Relaxed structures from a DFT study of atomic Cl adsorbed on bare Pt(111)

They can include metastable forms and reference structures, such as a clean host or a free molecule. Learned potentials proposed many of the starting structures, and made any amorphous part.

A slab (ClPt64), relaxed in r2SCAN+rVV10 with the first 32 atoms held:
65
Lattice="11.1024 0 0 -5.5512 9.615 0 0 0 24" pbc="T T F"
Pt 0 1.603 5
Pt 2.776 1.603 5
Pt 5.551 1.603 5
Pt 8.327 1.603 5
Pt -1.388 4.006 5
Pt 1.388 4.006 5
Pt 4.163 4.006 5
Pt 6.939 4.006 5
Pt -2.776 6.41 5
Pt 0 6.41 5
Pt 2.776 6.41 5
Pt 5.551 6.41 5
Pt -4.163 8.814 5
Pt -1.388 8.814 5
Pt 1.388 8.814 5
Pt 4.163 8.814 5
Pt 1.388 0.801 7.266
Pt 4.163 0.801 7.266
Pt 6.939 0.801 7.266
Pt 9.715 0.801 7.266
Pt 0 3.205 7.266
Pt 2.776 3.205 7.266
Pt 5.551 3.205 7.266
Pt 8.327 3.205 7.266
Pt -1.388 5.609 7.266
Pt 1.388 5.609 7.266
Pt 4.163 5.609 7.266
Pt 6.939 5.609 7.266
Pt -2.776 8.012 7.266
Pt 0 8.012 7.266
Pt 2.776 8.012 7.266
Pt 5.551 8.012 7.266
Pt 8.328 0.007 9.501
Pt 1.381 2.403 9.502
Pt 4.172 2.403 9.502
Pt 6.947 2.399 9.501
Pt 9.708 2.399 9.501
Pt -2.775 4.832 9.545
Pt -0.002 4.8 9.502
Pt 2.776 4.806 9.506
Pt 5.556 4.8 9.503
Pt -4.161 7.211 9.516
Pt -1.388 7.211 9.516
Pt 1.393 7.217 9.503
Pt 4.16 7.217 9.503
Pt -5.529 9.601 9.545
Pt -2.775 9.612 9.516
Pt -0.02 9.601 9.545
Pt -0.024 1.638 11.802
Pt 2.778 1.644 11.761
Pt 5.579 1.638 11.801
Pt 8.329 1.6 11.813
Pt -1.366 3.963 11.802
Pt 1.397 4.008 11.799
Pt 4.159 4.008 11.798
Pt 6.922 3.963 11.802
Pt -2.774 6.283 11.793
Pt 0.039 6.386 11.761
Pt 2.778 6.399 11.798
Pt 5.516 6.386 11.761
Pt 1.435 8.814 11.802
Pt 4.12 8.814 11.803
Pt -4.269 8.874 11.793
Pt -1.278 8.874 11.793
Cl -2.773 8.01 13.545

A slab (ClPt64), relaxed in rev-vdW-DF2 with the first 32 atoms held:
65
Lattice="11.1835 0 0 -5.5917 9.6852 0 0 0 24.1752" pbc="T T F"
Pt 0 1.615 5.037
Pt 2.796 1.615 5.037
Pt 5.591 1.615 5.037
Pt 8.388 1.615 5.037
Pt -1.398 4.035 5.037
Pt 1.398 4.035 5.037
Pt 4.193 4.035 5.037
Pt 6.99 4.035 5.037
Pt -2.796 6.457 5.037
Pt 0 6.457 5.037
Pt 2.796 6.457 5.037
Pt 5.592 6.457 5.037
Pt -4.193 8.878 5.037
Pt -1.398 8.878 5.037
Pt 1.398 8.878 5.037
Pt 4.193 8.878 5.037
Pt 1.398 0.807 7.319
Pt 4.193 0.807 7.319
Pt 6.99 0.807 7.319
Pt 9.786 0.807 7.319
Pt 0 3.228 7.319
Pt 2.796 3.228 7.319
Pt 5.592 3.228 7.319
Pt 8.388 3.228 7.319
Pt -1.398 5.65 7.319
Pt 1.398 5.65 7.319
Pt 4.193 5.65 7.319
Pt 6.99 5.65 7.319
Pt -2.796 8.07 7.319
Pt 0 8.07 7.319
Pt 2.796 8.07 7.319
Pt 5.592 8.07 7.319
Pt 8.389 0.007 9.571
Pt 1.392 2.422 9.572
Pt 4.202 2.422 9.572
Pt 6.997 2.418 9.57
Pt 9.781 2.418 9.57
Pt -0.002 4.836 9.572
Pt 2.797 4.843 9.575
Pt 5.596 4.836 9.572
Pt -2.795 4.864 9.61
Pt -4.191 7.265 9.585
Pt -1.399 7.265 9.585
Pt 1.403 7.269 9.572
Pt 4.191 7.269 9.572
Pt -5.572 9.674 9.611
Pt -2.795 9.683 9.585
Pt -0.018 9.674 9.61
Pt 2.798 1.657 11.846
Pt 0.039 6.435 11.845
Pt 5.557 6.436 11.846
Pt -0.021 1.649 11.884
Pt 5.617 1.649 11.883
Pt 8.39 1.614 11.891
Pt -1.377 3.998 11.883
Pt 1.406 4.039 11.881
Pt 4.19 4.039 11.88
Pt 6.973 3.998 11.884
Pt -2.794 6.34 11.876
Pt 2.798 6.449 11.881
Pt -4.293 8.937 11.876
Pt -1.295 8.936 11.875
Pt 1.441 8.881 11.883
Pt 4.154 8.88 11.884
Cl -2.793 8.071 13.654

A slab (ClPt64), relaxed in vdW-DF2 with the first 32 atoms held:
65
Lattice="11.6431 0 0 -5.8215 10.0832 0 0 0 25.1688" pbc="T T F"
Pt 0 1.681 5.244
Pt 2.911 1.681 5.244
Pt 5.821 1.681 5.244
Pt 8.732 1.681 5.244
Pt -1.456 4.201 5.244
Pt 1.456 4.201 5.244
Pt 4.366 4.201 5.244
Pt 7.277 4.201 5.244
Pt -2.911 6.722 5.244
Pt 0 6.722 5.244
Pt 2.911 6.722 5.244
Pt 5.821 6.722 5.244
Pt -4.366 9.243 5.244
Pt -1.456 9.243 5.244
Pt 1.456 9.243 5.244
Pt 4.366 9.243 5.244
Pt 1.456 0.84 7.62
Pt 4.366 0.84 7.62
Pt 7.277 0.84 7.62
Pt 10.188 0.84 7.62
Pt 0 3.361 7.62
Pt 2.911 3.361 7.62
Pt 5.821 3.361 7.62
Pt 8.732 3.361 7.62
Pt -1.456 5.882 7.62
Pt 1.456 5.882 7.62
Pt 4.366 5.882 7.62
Pt 7.277 5.882 7.62
Pt -2.911 8.402 7.62
Pt 0 8.402 7.62
Pt 2.911 8.402 7.62
Pt 5.821 8.402 7.62
Pt 8.733 0.01 9.958
Pt 1.446 2.519 9.959
Pt 4.377 2.519 9.959
Pt 7.287 2.515 9.957
Pt 10.179 2.515 9.958
Pt -0.005 5.033 9.959
Pt 2.911 5.041 9.963
Pt 5.828 5.033 9.959
Pt -2.91 5.072 10.014
Pt -4.361 7.565 9.982
Pt -1.46 7.565 9.982
Pt 1.46 7.571 9.959
Pt 4.363 7.571 9.96
Pt -5.794 10.067 10.014
Pt -2.91 10.077 9.982
Pt -0.027 10.067 10.013
Pt 2.912 1.739 12.326
Pt 0.053 6.691 12.326
Pt 5.771 6.691 12.327
Pt -0.032 1.732 12.384
Pt 5.856 1.732 12.384
Pt 8.734 1.679 12.398
Pt -1.425 4.145 12.384
Pt 7.249 4.145 12.384
Pt 1.467 4.206 12.377
Pt 4.357 4.206 12.377
Pt -2.91 6.546 12.364
Pt 2.912 6.709 12.377
Pt 1.519 9.244 12.384
Pt 4.305 9.244 12.384
Pt -4.517 9.329 12.364
Pt -1.302 9.329 12.364
Cl -2.909 8.402 14.19

A slab (ClPt64), relaxed in RPBE with the first 32 atoms held:
65
Lattice="11.2922 0 0 -5.6461 9.7794 0 0 0 24.4104" pbc="T T F"
Pt 0 1.63 5.085
Pt 2.824 1.63 5.085
Pt 5.646 1.63 5.085
Pt 8.469 1.63 5.085
Pt -1.412 4.074 5.085
Pt 1.412 4.074 5.085
Pt 4.234 4.074 5.085
Pt 7.058 4.074 5.085
Pt -2.824 6.52 5.085
Pt 0 6.52 5.085
Pt 2.823 6.52 5.085
Pt 5.646 6.52 5.085
Pt -4.234 8.965 5.085
Pt -1.412 8.965 5.085
Pt 1.412 8.965 5.085
Pt 4.234 8.965 5.085
Pt 1.412 0.815 7.39
Pt 4.234 0.815 7.39
Pt 7.058 0.815 7.39
Pt 9.881 0.815 7.39
Pt 0 3.26 7.39
Pt 2.823 3.26 7.39
Pt 5.646 3.26 7.39
Pt 8.469 3.26 7.39
Pt -1.412 5.705 7.39
Pt 1.412 5.705 7.39
Pt 4.234 5.705 7.39
Pt 7.058 5.705 7.39
Pt -2.824 8.149 7.39
Pt 0 8.149 7.39
Pt 2.823 8.149 7.39
Pt 5.646 8.149 7.39
Pt 8.47 0.007 9.66
Pt 1.405 2.445 9.661
Pt 4.243 2.445 9.661
Pt 7.065 2.441 9.66
Pt 9.875 2.441 9.66
Pt -2.822 4.916 9.706
Pt -0.002 4.883 9.661
Pt 2.824 4.889 9.666
Pt 5.65 4.883 9.661
Pt -4.232 7.335 9.677
Pt -1.413 7.335 9.677
Pt 1.417 7.34 9.661
Pt 4.231 7.34 9.661
Pt -5.622 9.766 9.706
Pt -2.822 9.777 9.677
Pt -0.022 9.766 9.706
Pt 8.471 1.629 12.006
Pt -0.022 1.665 11.997
Pt 2.825 1.677 11.955
Pt 5.673 1.666 11.996
Pt -1.39 4.035 11.996
Pt 7.041 4.035 11.997
Pt 1.42 4.078 11.994
Pt 4.23 4.078 11.994
Pt -2.821 6.4 11.994
Pt 0.044 6.495 11.955
Pt 2.825 6.512 11.994
Pt 5.607 6.495 11.956
Pt -4.336 9.024 11.994
Pt -1.306 9.023 11.994
Pt 1.457 8.967 11.996
Pt 4.193 8.967 11.997
Cl -2.821 8.149 13.807
